Relaxed surfaces of InPt2Sn2 (P63/mmc)

Miller indices refer to the conventional cell with roughly a = 4.4 Å, c = 13.0 Å. A slab's termination, or an adsorbate's site, needn't be the most stable one. Unless it was free, the lattice is the bulk crystal's, which may come from another functional.

A (0001) slab (2 In, 4 Pt and 4 Sn atoms), relaxed in r2SCAN:
10
Lattice="4.3436 0 0 -2.1718 3.7617 0 0 0 25.6201" pbc="T T F"
Sn 0 2.508 7.304
Pt 2.172 1.254 8.176
In 0 0 9.549
Pt 2.172 1.254 10.966
Sn 0 2.508 11.859
Sn 2.172 1.254 13.761
Pt 0 2.508 14.654
In 0 0 16.071
Pt 0 2.508 17.444
Sn 2.172 1.254 18.316

A (0001) slab with C added as an adsorbate (1 C, 6 In, 12 Pt and 12 Sn atoms), relaxed in r2SCAN with the first 21 atoms held:
31
Lattice="0 7.5234 0 -6.5155 3.7617 0 0 0 25.6201" pbc="T T F"
Sn -4.344 2.508 6.054
Sn 0 2.508 6.054
Sn -2.172 6.27 6.054
Pt -2.172 1.254 6.926
Pt -4.344 5.016 6.926
Pt 0 5.016 6.926
In 0 0 8.299
In -2.172 3.762 8.299
In -4.344 7.523 8.299
Pt -2.172 1.254 9.716
Pt -4.344 5.016 9.716
Pt 0 5.016 9.716
Sn -4.344 2.508 10.609
Sn 0 2.508 10.609
Sn -2.172 6.27 10.609
Sn -2.172 1.254 12.511
Sn -4.344 5.016 12.511
Sn 0 5.016 12.511
Pt -4.344 2.508 13.404
Pt 0 2.508 13.404
Pt -2.172 6.27 13.404
In -0.074 7.497 14.663
In -2.146 3.763 14.847
In -4.342 7.546 14.839
Pt -4.473 2.73 16.216
Pt -6.358 6.057 16.228
Pt -2.192 6.276 16.183
C -5.186 4.493 16.563
Sn -0.04 4.912 17.016
Sn -2.269 8.822 16.989
Sn -3.984 5.608 18.079

A (0001) slab with C added as an adsorbate (1 C, 6 In, 12 Pt and 12 Sn atoms), relaxed in r2SCAN with the first 21 atoms held:
31
Lattice="0 7.5234 0 -6.5155 3.7617 0 0 0 25.6201" pbc="T T F"
Sn -4.344 2.508 6.054
Sn 0 2.508 6.054
Sn -2.172 6.27 6.054
Pt -2.172 1.254 6.926
Pt -4.344 5.016 6.926
Pt 0 5.016 6.926
In 0 0 8.299
In -2.172 3.762 8.299
In -4.344 7.523 8.299
Pt -2.172 1.254 9.716
Pt -4.344 5.016 9.716
Pt 0 5.016 9.716
Sn -4.344 2.508 10.609
Sn 0 2.508 10.609
Sn -2.172 6.27 10.609
Sn -2.172 1.254 12.511
Sn -4.344 5.016 12.511
Sn 0 5.016 12.511
Pt -4.344 2.508 13.404
Pt 0 2.508 13.404
Pt -2.172 6.27 13.404
In -2.175 3.748 14.813
In -4.34 7.509 14.813
In 0 7.505 14.847
Pt -4.211 2.442 16.219
Pt 0 2.613 16.167
Pt -2.304 6.204 16.219
Sn 0 5.155 16.998
Sn -4.367 4.84 17.36
Sn -2.148 8.601 17.36
C 0 1.492 17.751

A (0001) slab (6 In, 12 Pt and 12 Sn atoms), relaxed in r2SCAN with the first 21 atoms held:
30
Lattice="0 7.5234 0 -6.5155 3.7617 0 0 0 25.6201" pbc="T T F"
Sn -4.344 2.508 6.054
Sn 0 2.508 6.054
Sn -2.172 6.27 6.054
Pt -2.172 1.254 6.926
Pt -4.344 5.016 6.926
Pt 0 5.016 6.926
In 0 0 8.299
In -2.172 3.762 8.299
In -4.344 7.523 8.299
Pt -2.172 1.254 9.716
Pt -4.344 5.016 9.716
Pt 0 5.016 9.716
Sn -4.344 2.508 10.609
Sn 0 2.508 10.609
Sn -2.172 6.27 10.609
Sn -2.172 1.254 12.511
Sn -4.344 5.016 12.511
Sn 0 5.016 12.511
Pt -4.344 2.508 13.404
Pt 0 2.508 13.404
Pt -2.172 6.27 13.404
In -2.172 3.761 14.822
In -4.344 7.523 14.822
In -0.001 7.522 14.821
Pt -0.001 2.505 16.177
Pt -2.173 6.267 16.178
Pt -4.345 10.029 16.177
Sn -4.345 5.012 17.043
Sn -0.001 5.013 17.046
Sn -2.173 8.775 17.046

A (0001) slab with CH3 added as an adsorbate (1 C, 3 H, 6 In, 12 Pt and 12 Sn atoms), relaxed in r2SCAN with the first 21 atoms held:
34
Lattice="0 7.5234 0 -6.5155 3.7617 0 0 0 25.6201" pbc="T T F"
Sn -4.344 2.508 6.054
Sn 0 2.508 6.054
Sn -2.172 6.27 6.054
Pt -2.172 1.254 6.926
Pt -4.344 5.016 6.926
Pt 0 5.016 6.926
In 0 0 8.299
In -2.172 3.762 8.299
In -4.344 7.523 8.299
Pt -2.172 1.254 9.716
Pt -4.344 5.016 9.716
Pt 0 5.016 9.716
Sn -4.344 2.508 10.609
Sn 0 2.508 10.609
Sn -2.172 6.27 10.609
Sn -2.172 1.254 12.511
Sn -4.344 5.016 12.511
Sn 0 5.016 12.511
Pt -4.344 2.508 13.404
Pt 0 2.508 13.404
Pt -2.172 6.27 13.404
In -6.504 3.768 14.859
In -2.183 3.768 14.859
In -4.344 7.51 14.859
Pt -4.344 2.537 16.189
Pt -6.49 6.255 16.189
Pt -2.197 6.255 16.189
Sn -2.172 1.254 17.069
Sn 0 5.016 17.07
Sn -4.344 5.016 17.342
C -4.344 5.016 19.519
H -5.234 4.502 19.879
H -3.453 4.501 19.879
H -4.343 6.044 19.879

A (0001) slab with CH3 added as an adsorbate (1 C, 3 H, 6 In, 12 Pt and 12 Sn atoms), relaxed in r2SCAN with the first 21 atoms held:
34
Lattice="0 7.5234 0 -6.5155 3.7617 0 0 0 25.6201" pbc="T T F"
Sn -4.344 2.508 6.054
Sn 0 2.508 6.054
Sn -2.172 6.27 6.054
Pt -2.172 1.254 6.926
Pt -4.344 5.016 6.926
Pt 0 5.016 6.926
In 0 0 8.299
In -2.172 3.762 8.299
In -4.344 7.523 8.299
Pt -2.172 1.254 9.716
Pt -4.344 5.016 9.716
Pt 0 5.016 9.716
Sn -4.344 2.508 10.609
Sn 0 2.508 10.609
Sn -2.172 6.27 10.609
Sn -2.172 1.254 12.511
Sn -4.344 5.016 12.511
Sn 0 5.016 12.511
Pt -4.344 2.508 13.404
Pt 0 2.508 13.404
Pt -2.172 6.27 13.404
In 0 0.063 14.784
In -2.117 3.73 14.784
In -4.398 7.492 14.784
Pt -4.344 2.508 16.147
Pt -2.172 6.269 16.147
Pt 0 2.508 16.368
Sn -4.245 4.959 16.98
Sn 0 5.129 16.98
Sn -2.27 8.72 16.98
C -0.001 2.506 18.563
H 0 1.489 18.961
H -0.882 3.014 18.962
H -5.636 6.777 18.962
